Relaxed crystal structures

Y7Ta3O18 (P-1), relaxed in r2SCANh:
{"group": "P-1", "cell": {"a": 6.376, "b": 6.369, "c": 18.554, "alpha": 89.94, "beta": 90.03, "gamma": 70.52}, "sites": [["Y", "1a", 0, 0, 0], ["Y", "1g", 0, 0.5, 0.5], ["Y", "2i", -0.0048, 0.0096, 0.3946], ["Y", "2i", -0.0163, 0.0151, 0.8011], ["Y", "2i", 0.0314, 0.5038, 0.3015], ["Y", "2i", 0.0344, 0.5014, 0.8991], ["Y", "2i", 0.5005, 0.9644, 0.0997], ["Y", "2i", 0.4966, 0.9687, 0.7001], ["Ta", "1e", 0.5, 0.5, 0], ["Ta", "1f", 0.5, 0, 0.5], ["Ta", "2i", 0.4977, 0.5009, 0.4114], ["Ta", "2i", 0.5015, 0.4969, 0.2039], ["O", "2i", 0.1306, 0.1296, 0.0992], ["O", "2i", 0.13, 0.1282, 0.7051], ["O", "2i", 0.1399, 0.1381, 0.3019], ["O", "2i", 0.1362, 0.1374, 0.899], ["O", "2i", 0.1572, 0.6225, 0.406], ["O", "2i", 0.1708, 0.1119, 0.4909], ["O", "2i", 0.1757, 0.573, 0.1905], ["O", "2i", 0.1781, 0.5707, 0.0128], ["O", "2i", 0.1794, 0.5721, 0.7856], ["O", "2i", 0.1763, 0.5825, 0.606], ["O", "2i", 0.4035, 0.3698, 0.4987], ["O", "2i", 0.4005, 0.8559, 0.5921], ["O", "2i", 0.419, 0.825, 0.2122], ["O", "2i", 0.4253, 0.8232, 0.9877], ["O", "2i", 0.4426, 0.8162, 0.8124], ["O", "2i", 0.4352, 0.437, 0.8987], ["O", "2i", 0.4493, 0.8264, 0.396], ["O", "2i", 0.444, 0.4391, 0.3064]]}

Hg2Ta2O7 (Fd-3m), relaxed in r2SCANh:
{"group": "Fd-3m", "origin": 2, "cell": {"a": 10.453}, "sites": [["Hg", "16d", 0.5, 0.5, 0.5], ["Ta", "16c", 0, 0, 0], ["O", "48f", 0.3149, 0.125, 0.125], ["O", "8b", 0.375, 0.375, 0.375]]}

CuTa3O8 (P21/c), relaxed in r2SCANh:
{"group": "P2_1/a", "cell": {"a": 15.352, "b": 5.065, "c": 7.507, "beta": 107.15}, "sites": [["Cu", "4e", 0.925, 0.2561, 0.2745], ["Ta", "4e", 0.6636, 0.2594, 0.5075], ["Ta", "4e", 0.4208, 0.2428, 0.753], ["Ta", "4e", 0.1659, 0.2408, -0.0047], ["O", "4e", 0.901, 0.4375, 0.5028], ["O", "4e", 0.655, 0.3895, 0.7324], ["O", "4e", 0.3971, 0.424, 0.9567], ["O", "4e", 0.1545, 0.4149, 0.2214], ["O", "4e", 0.0505, 0.0632, 0.3534], ["O", "4e", 0.7843, 0.0888, 0.5842], ["O", "4e", 0.5381, 0.1126, 0.8558], ["O", "4e", 0.2793, 0.0656, 0.076]]}

CuTa3O8 (P21/c), relaxed in HSEsol:
{"group": "P2_1/a", "cell": {"a": 15.297, "b": 5.045, "c": 7.472, "beta": 107.24}, "sites": [["Cu", "4e", 0.9258, 0.256, 0.2765], ["Ta", "4e", 0.6636, 0.2585, 0.5064], ["Ta", "4e", 0.4203, 0.2433, 0.7533], ["Ta", "4e", 0.1658, 0.2425, -0.0058], ["O", "4e", 0.9006, 0.4362, 0.5033], ["O", "4e", 0.6551, 0.3864, 0.7322], ["O", "4e", 0.3964, 0.4247, 0.9562], ["O", "4e", 0.1546, 0.4152, 0.2224], ["O", "4e", 0.0509, 0.0637, 0.3531], ["O", "4e", 0.7845, 0.0883, 0.5843], ["O", "4e", 0.538, 0.1144, 0.857], ["O", "4e", 0.2793, 0.0664, 0.0747]]}

CuTa3O8 (C2/c), relaxed in r2SCANh:
{"group": "C2/c", "cell": {"a": 9.468, "b": 11.64, "c": 5.069, "beta": 89.38}, "sites": [["Cu", "4e", 0, 0.8529, 0.25], ["Ta", "4e", 0, 0.3292, 0.25], ["Ta", "8f", 0.2444, 0.0861, 0.254], ["O", "8f", 0.1487, 0.9525, 0.4368], ["O", "8f", 0.132, 0.4355, 0.4171], ["O", "8f", 0.3851, 0.1748, 0.074], ["O", "8f", 0.1201, 0.1974, 0.3849]]}

Ag3TaO4 (P4122), relaxed in r2SCANh:
{"group": "P4_122", "cell": {"a": 7.264, "c": 8.492}, "sites": [["Ta", "4a", 0, 0.2269, 0], ["Ag", "4a", 0, 0.7066, 0], ["Ag", "4b", 0.5, 0.3185, 0], ["Ag", "4b", 0.5, 0.7536, 0], ["O", "8d", 0.1932, 0.0205, -0.0189], ["O", "8d", 0.196, 0.4061, 0.0182]]}

Y2O2Te (I4/mmm), relaxed in r2SCANh:
{"group": "I4/mmm", "cell": {"a": 3.919, "c": 12.441}, "sites": [["Y", "4e", 0, 0, 0.3366], ["O", "4d", 0, 0.5, 0.25], ["Te", "2a", 0, 0, 0]]}

CuTa3O8 (Pmma), relaxed in r2SCANh:
{"group": "Pmma", "cell": {"a": 17.034, "b": 3.867, "c": 8.822}, "sites": [["Cu", "4j", 0.3911, 0.5, 0.0713], ["Ta", "2e", 0.25, 0, 0.6701], ["Ta", "2e", 0.25, 0, 0.0414], ["Ta", "4i", 0.4381, 0, 0.8108], ["Ta", "4i", 0.3697, 0, 0.3862], ["O", "2f", 0.25, 0.5, 0.6725], ["O", "2f", 0.25, 0.5, 0.0576], ["O", "4j", 0.4304, 0.5, 0.8453], ["O", "4j", 0.3683, 0.5, 0.373], ["O", "4i", 0.3209, 0, 0.8606], ["O", "4i", 0.37, 0, 0.6083], ["O", "2e", 0.25, 0, 0.4368], ["O", "4i", 0.3447, 0, 0.1634], ["O", "4i", 0.52, 0, 0.6695], ["O", "2a", 0, 0, 0]]}

CuTa3O8 (P-62m), relaxed in r2SCANh:
{"group": "P-62m", "cell": {"a": 6.275, "c": 3.896}, "sites": [["Cu", "1a", 0, 0, 0], ["Ta", "3g", 0.3734, 0, 0.5], ["O", "2d", "1/3", "2/3", 0.5], ["O", "3f", 0.3607, 0, 0], ["O", "3g", 0.7433, 0, 0.5]]}

CuTa3O8 (Ibam), relaxed in r2SCANh:
{"group": "Ibam", "cell": {"a": 7.35, "b": 10.478, "c": 6.896}, "sites": [["Cu", "4c", 0, 0, 0], ["Ta", "4b", 0.5, 0, 0.25], ["Ta", "8j", 0.2394, 0.2662, 0], ["O", "8j", 0.0047, 0.8241, 0], ["O", "8j", 0.1187, 0.4337, 0], ["O", "16k", 0.1857, 0.3531, 0.2969]]}
